Orthorhombic MoSnTe4 from first principles

This crystal was built from ZrSnTe4 (Cmc21; itself a constructed crystal) by replacing Zr by Mo.

Method
The geometry is from r2SCAN+rVV10 (VASP, 450 eV cutoff) under symmetry constraints. Values from rev-vdW-DF2 (VASP) follow a separate relaxation.

Computing times, on virtual CPUs of a shared AMD EPYC server
Method | k-points | One run
r2SCAN+rVV10 (VASP) | 8×8×3 | not given
rev-vdW-DF2 (VASP) | 8×8×3 | not given
mBEEF (VASP) | 8×8×3 | not given
HSE06 (VASP) | 4×4×2 | not given
PBEsol+DMFT (w2dynamics) | 10×10×4 | 16 min on 16 CPUs
One run is the wall time to compute the 12-atom cell from scratch, at fixed geometry with those k-points, plus any analysis of its bands, orbitals and charges, which differs between methods. DMFT's k-points and times are for primitive cells, which can have fewer atoms, and one run covers its bands and all the iterations of its loop.

r2SCAN+rVV10 tends to overstate a metal's moments. The density of states is a broadened average over interpolated bands, and can be 20% or more from the value at the Fermi level itself. The spins were started parallel, and another order may lie lower.

Properties
Property | Method and value
Formation energy (eV/atom) | r2SCAN+rVV10 gives −0.074, rev-vdW-DF2 gives −0.031
Spin moment per atom (μB) | r2SCAN+rVV10 gives 0.19, rev-vdW-DF2 gives 0.10
Volume per atom (Å³) | r2SCAN+rVV10 gives 29.49, rev-vdW-DF2 gives 28.55
Density of states within 0.4 eV of E_F (states/eV per atom) | r2SCAN+rVV10 gives 0.39, rev-vdW-DF2 gives 0.56

It has no band gap in r2SCAN+rVV10, and the states at the Fermi level are mainly Te p and Mo d. Dynamical mean-field theory (PBEsol+DMFT in w2dynamics; U = 3.2 eV and J = 0.53 eV on Mo d; a static U of 2 eV on Te p) describes the paramagnet at 600 K. Such results depend on U and J, and some true Mott insulators stay metals. The paramagnet is a bad metal, in which d electrons of Mo scatter too strongly to form quasiparticles, so it has no mass enhancement. It has unscreened d moments of up to 0.8 μB.

Structure
The crystal is orthorhombic (Cmc21). Its primitive cell in extended XYZ format, in Å:
12
Lattice="0 3.9531 0 7.9944 1.9765 0 0 0 -11.1978" pbc="T T T"
Mo 2.37 3.953 -11.145
Mo 5.624 1.977 -5.546
Sn 4.386 3.953 -9.143
Sn 3.609 1.977 -3.544
Te 1.684 3.953 -2.8
Te 6.31 1.977 -8.399
Te 3.686 3.953 -6.325
Te 4.308 1.977 -0.726
Te 6.172 3.953 -3.537
Te 1.822 1.977 -9.136
Te 7.626 3.953 -6.034
Te 0.368 1.977 -0.435